Relaxed point defects in Cs4PdP2O8 (P-1)

Each is one defect in a periodic cell, named by the atoms that it adds and removes. Nearby atoms may have rearranged, and its site needn't be the most stable one. Unless it was free, the lattice is the bulk crystal's, which may come from another functional.

Si in place of one P atom (Cs16O32P7Pd4Si, charge -1), loosely relaxed in r2SCAN:
60
Lattice="3.6644 7.6228 7.4769 -5.6691 -7.0159 7.1125 6.8876 -5.9088 7.5072" pbc="T T T"
P -0.634 -1.625 2.03
O -0.425 -1.318 3.495
Cs 2.603 -1.044 3.834
Si 2.78 2.256 5.373
O 1.926 -3.49 5.56
O -0.103 -4.964 6.122
O 3.625 0.989 6.112
O 1.35 2.077 6.259
Cs -0.577 -1.759 6.495
Pd 2.135 0.59 7.386
Pd 6.881 -5.893 7.516
Cs -2.911 -4.644 8.053
Cs 3.351 -4.104 8.236
Cs 4.827 2.942 8.23
O -0.846 -6.97 8.611
O 2.856 -0.956 8.611
O 4.382 6.139 8.685
O 5.417 -6.365 8.848
O 0.652 0.083 8.753
O 0.819 -2.42 9.157
P -0.012 -8.148 9.291
O 7.056 -1.819 9.317
O 2.346 4.671 9.262
P 1.498 -1.088 9.413
O 0.193 -7.855 10.76
O -3.106 -5.089 10.927
Cs 0.113 -4.768 10.928
O 1.705 -0.799 10.889
Cs -1.59 -1.14 11.003
O 7.953 -0.197 11.045
Cs 1.695 2.264 10.958
Cs 3.175 -7.582 11.122
Cs 6.513 -4.157 11.141
O 3.173 -4.527 11.22
Cs 4.703 -0.551 11.197
O 4.695 2.503 11.312
P 3.386 -4.225 12.685
O -2.145 -3.363 12.774
P 4.915 2.805 12.777
O 2.536 -9.934 12.87
O 4.064 -2.9 12.948
O -0.543 1.093 13.269
O 0.495 -11.403 13.428
O 4.216 -5.405 13.367
O 2.029 -4.362 13.502
O 5.754 1.631 13.455
Cs -0.068 -8.221 13.804
Cs 1.479 -1.221 13.882
Cs 7.906 -0.709 14.042
Pd 2.741 -5.871 14.687
Pd 4.289 1.143 14.776
Cs 5.57 -3.554 15.569
O 3.441 -7.387 15.88
O 1.266 -6.332 16.003
O 5.011 -0.372 15.958
O 2.976 -1.849 16.499
P 2.081 -7.518 16.692
Cs 2.3 -4.156 18.266
O 5.309 -3.938 18.624
P 5.518 -3.636 20.091

Si in place of one P atom (Cs16O32P7Pd4Si, charge +1), loosely relaxed in r2SCAN:
60
Lattice="3.6644 7.6228 7.4769 -5.6691 -7.0159 7.1125 6.8876 -5.9088 7.5072" pbc="T T T"
P -0.613 -1.709 1.92
O -0.406 -1.422 3.392
Cs 2.542 -1.234 3.792
O 1.913 -3.475 5.581
Si 2.66 2.131 5.584
O -0.141 -4.925 6.129
O 3.635 1.016 6.17
O 1.248 2.012 6.306
Cs -0.61 -1.755 6.472
Pd 0.558 -6.438 7.338
Pd 2.112 0.5 7.501
Cs -2.866 -4.62 7.923
Cs 3.372 -4.125 8.2
Cs 5.035 2.897 8.417
O 4.411 6.072 8.585
O -0.907 -6.909 8.673
O 2.869 -0.97 8.651
O 5.439 -6.432 8.764
O 0.667 0.023 8.79
O 2.387 4.584 9.113
O 0.849 -2.483 9.157
P -0.078 -8.099 9.344
O 7.129 -1.882 9.389
P 1.51 -1.163 9.462
O 0.137 -7.809 10.812
Cs 0.243 -4.779 10.927
Cs -1.557 -0.906 10.865
O 1.707 -0.873 10.927
Cs 6.371 -4.259 11.007
Cs 1.709 2.272 10.961
Cs 3.189 -7.62 11.086
O -2.895 -4.428 11.096
O 7.999 -0.228 11.104
Cs 4.71 -0.565 11.249
O 3.222 -4.55 11.254
O 4.697 2.521 11.333
O -2.373 -3.432 12.207
P 3.402 -4.251 12.728
P 4.887 2.826 12.803
O 2.556 -9.91 12.906
O 4.08 -2.925 12.99
O -0.514 1.107 13.225
O 0.522 -11.4 13.424
O 4.225 -5.431 13.414
O 2.035 -4.398 13.527
O 5.704 1.646 13.496
Cs 0.038 -8.265 13.822
Cs 1.521 -1.191 13.897
Cs 7.653 -0.576 14.098
Pd -1.98 0.592 14.536
Pd 2.749 -5.913 14.725
Cs 5.459 -3.497 15.628
O 3.475 -7.41 15.926
O 4.938 -0.332 15.994
O 1.283 -6.395 16.059
O 2.893 -1.796 16.561
P 2.123 -7.562 16.752
Cs 2.338 -4.186 18.351
O 5.328 -3.854 18.611
P 5.541 -3.605 20.087

Si in place of one P atom (Cs16O32P7Pd4Si, atomic moments summing to 0.9 μB), loosely relaxed in r2SCAN:
60
Lattice="3.6644 7.6228 7.4769 -5.6691 -7.0159 7.1125 6.8876 -5.9088 7.5072" pbc="T T T"
P -0.641 -1.644 2.014
O -0.437 -1.339 3.481
Cs 2.575 -1.14 3.76
Si 2.747 2.259 5.382
O 1.932 -3.468 5.56
O -0.097 -4.948 6.112
O 3.583 1.011 6.163
O 1.348 2.066 6.286
Cs -0.655 -1.795 6.454
Pd -5.667 -7.012 7.111
Pd 2.131 0.575 7.399
Cs -2.918 -4.664 8.02
Cs 3.374 -4.124 8.209
Cs 4.925 2.99 8.312
O -0.854 -6.955 8.604
O 2.861 -0.949 8.577
O 0.679 0.093 8.692
O 4.382 6.124 8.677
O 5.419 -6.379 8.83
O 0.812 -2.402 9.129
O 2.348 4.651 9.232
P -0.026 -8.132 9.291
O 7.075 -1.834 9.319
P 1.506 -1.089 9.393
O 0.176 -7.835 10.76
Cs 0.141 -4.769 10.889
O 1.705 -0.762 10.853
O -3.102 -5.124 10.951
Cs -1.581 -1.102 10.994
Cs 1.708 2.318 10.998
Cs 3.172 -7.586 11.1
Cs 6.45 -4.182 11.095
O 7.972 -0.215 11.051
O 3.157 -4.524 11.209
Cs 4.724 -0.538 11.215
O 4.712 2.528 11.305
P 3.371 -4.222 12.675
O -2.146 -3.383 12.761
P 4.923 2.827 12.772
O 2.544 -9.95 12.859
O 4.052 -2.898 12.936
O -0.534 1.081 13.26
O 0.505 -11.416 13.417
O 4.201 -5.403 13.357
O 2.018 -4.366 13.497
O 5.756 1.65 13.453
Cs 0.014 -8.268 13.775
Cs 1.513 -1.198 13.859
Cs 7.817 -0.646 14.073
Pd 2.735 -5.877 14.686
Pd 4.284 1.157 14.77
Cs 5.492 -3.52 15.584
O 3.45 -7.39 15.878
O 1.269 -6.346 16.014
O 4.997 -0.359 15.956
O 2.961 -1.834 16.499
P 2.094 -7.53 16.696
Cs 2.317 -4.167 18.275
O 5.32 -3.955 18.611
P 5.527 -3.652 20.077
